Relaxed surfaces of Rh3SbTe2 (Cmcm)

Miller indices refer to the conventional cell with roughly a = 11.9 Å, b = 6.9 Å, c = 5.6 Å. A slab's termination, or an adsorbate's site, needn't be the most stable one. Unless it was free, the lattice is the bulk crystal's, which may come from another functional.

A (100) slab (12 Rh, 4 Sb and 8 Te atoms), relaxed in r2SCAN+rVV10:
24
Lattice="5.6373 0 0 0 6.8981 0 0 0 24.315" pbc="T T F"
Te 4.228 2.155 7.058
Te 1.409 4.743 7.058
Rh 0 0 7.515
Rh 2.819 0 7.515
Rh 0 3.449 9.018
Rh 2.819 3.449 9.018
Sb 1.409 1.173 9.26
Sb 4.228 5.725 9.26
Te 4.228 2.287 11.067
Te 1.409 4.611 11.067
Rh 0 0 11.192
Rh 2.819 0 11.192
Rh 0 3.449 13.123
Rh 2.819 3.449 13.123
Te 1.409 1.162 13.248
Te 4.228 5.736 13.248
Sb 4.228 2.276 15.055
Sb 1.409 4.622 15.055
Rh 0 0 15.297
Rh 2.819 0 15.297
Rh 0 3.449 16.8
Rh 2.819 3.449 16.8
Te 1.409 1.294 17.257
Te 4.228 5.604 17.257

A (311) slab (48 Rh, 16 Sb and 32 Te atoms), relaxed in r2SCAN+rVV10:
96
Lattice="11.9691 0 0 0.0424 13.2365 0 0 0 26.2279" pbc="T T F"
Te 5.99 10.223 7.945
Te 9.905 10.447 8.028
Sb 1.941 10.316 8.088
Te 2.1 0.319 8.239
Te 6.084 0.941 8.224
Sb 9.836 0.501 8.255
Te 0.072 7.109 8.414
Te 0.064 3.513 8.573
Te 7.971 7.01 8.61
Rh 11.913 12.134 8.646
Rh 7.683 12.195 8.641
Rh 4.484 12.278 8.622
Sb 3.947 7.045 8.661
Te 3.925 3.654 8.874
Sb 8.085 3.782 9.091
Rh 10.181 5.278 9.096
Rh 1.913 5.327 9.169
Rh 5.957 5.288 9.279
Rh 11.883 9.493 9.514
Rh 3.984 9.678 9.519
Rh 7.946 9.615 9.585
Rh 0.246 1.267 10.113
Rh 8.1 1.382 10.059
Rh 3.671 1.287 10.199
Rh 9.845 7.664 10.415
Rh 2.036 7.775 10.455
Rh 5.937 7.756 10.477
Sb 3.987 11.923 11.094
Te 11.947 11.999 11.136
Rh 11.957 3.829 11.201
Te 7.94 11.933 11.153
Te 5.906 1.723 11.598
Rh 4.068 3.67 11.623
Sb 9.851 5.353 11.634
Rh 9.995 10.096 11.623
Rh 1.897 10.223 11.592
Te 10.08 1.911 11.697
Te 2.013 5.483 11.716
Rh 5.957 10.191 11.676
Rh 7.772 3.644 11.766
Te 5.922 5.542 11.815
Sb 1.894 2.136 11.924
Te 11.877 8.229 11.956
Sb 7.979 8.365 12.037
Te 3.973 8.485 11.999
Rh 2.021 12.887 12.6
Rh 9.888 12.644 12.785
Rh 6.021 12.726 12.904
Rh 11.869 5.833 13.323
Rh 8.002 5.915 13.443
Rh 3.9 5.671 13.627
Te 1.948 10.074 14.229
Sb 9.911 10.193 14.191
Sb 3.985 3.186 14.304
Te 6.013 10.329 14.272
Te 11.968 13.017 14.413
Rh 10.075 1.678 14.462
Te 7.768 3.411 14.53
Te 3.907 13.075 14.512
Rh 1.81 1.652 14.605
Te 11.941 3.599 14.63
Rh 4.024 8.335 14.636
Rh 11.933 8.368 14.552
Rh 7.895 8.463 14.605
Sb 8.039 13.206 14.594
Rh 5.891 1.493 15.027
Sb 1.934 6.636 15.134
Te 5.943 6.56 15.092
Te 9.95 6.626 15.075
Rh 3.885 10.784 15.772
Rh 11.953 10.803 15.751
Rh 8.045 10.895 15.813
Rh 2.208 4.035 16.029
Rh 5.632 4.056 16.115
Rh 9.748 3.94 16.169
Rh 9.944 8.944 16.643
Rh 1.936 8.88 16.709
Rh 6.007 9.065 16.714
Rh 11.891 0.034 16.949
Rh 7.666 0.045 17.132
Sb 9.763 1.54 17.136
Rh 4.008 13.232 17.059
Te 1.954 1.668 17.354
Rh 1.437 6.281 17.605
Rh 5.977 6.425 17.582
Rh 10.207 6.364 17.587
Sb 1.974 11.513 17.567
Te 9.919 11.549 17.618
Te 5.815 1.809 17.655
Te 5.849 11.45 17.814
Te 11.764 4.381 18.004
Sb 8.012 4.821 17.973
Te 3.779 5.003 17.989
Sb 3.98 8.242 18.14
Te 7.985 8.112 18.199
Te 11.9 8.336 18.283

A (310) slab (18 Rh, 6 Sb and 12 Te atoms), relaxed in r2SCAN+rVV10:
36
Lattice="5.6373 0 0 0 11.9691 0 0 0 23.6178" pbc="T T F"
Te 4.228 0.06 7.258
Te 4.228 4.058 7.309
Sb 4.228 8.059 7.327
Rh 2.853 2.045 8.537
Rh 5.603 2.045 8.537
Rh 2.853 6.054 8.518
Rh 5.603 6.054 8.518
Rh 2.853 10.05 8.482
Rh 5.603 10.05 8.482
Te 1.409 8.055 9.408
Te 1.409 0.103 9.477
Sb 1.409 4.029 9.456
Sb 4.228 2.096 10.712
Te 4.228 6.045 10.702
Te 4.228 10.05 10.71
Rh 0 0.085 11.809
Rh 2.819 0.085 11.809
Rh 2.82 4.068 11.77
Rh 5.636 4.068 11.77
Rh 0.001 8.071 11.848
Rh 2.818 8.071 11.848
Te 1.409 2.089 12.908
Te 1.409 6.093 12.916
Sb 1.409 10.043 12.905
Te 4.228 0.066 14.141
Te 4.228 4.084 14.21
Sb 4.228 8.11 14.161
Rh 0.035 2.089 15.135
Rh 2.784 2.089 15.135
Rh 0.034 6.085 15.1
Rh 2.784 6.085 15.1
Rh 0.034 10.093 15.081
Rh 2.784 10.093 15.081
Sb 1.409 4.08 16.29
Te 1.409 8.081 16.308
Te 1.409 0.11 16.36
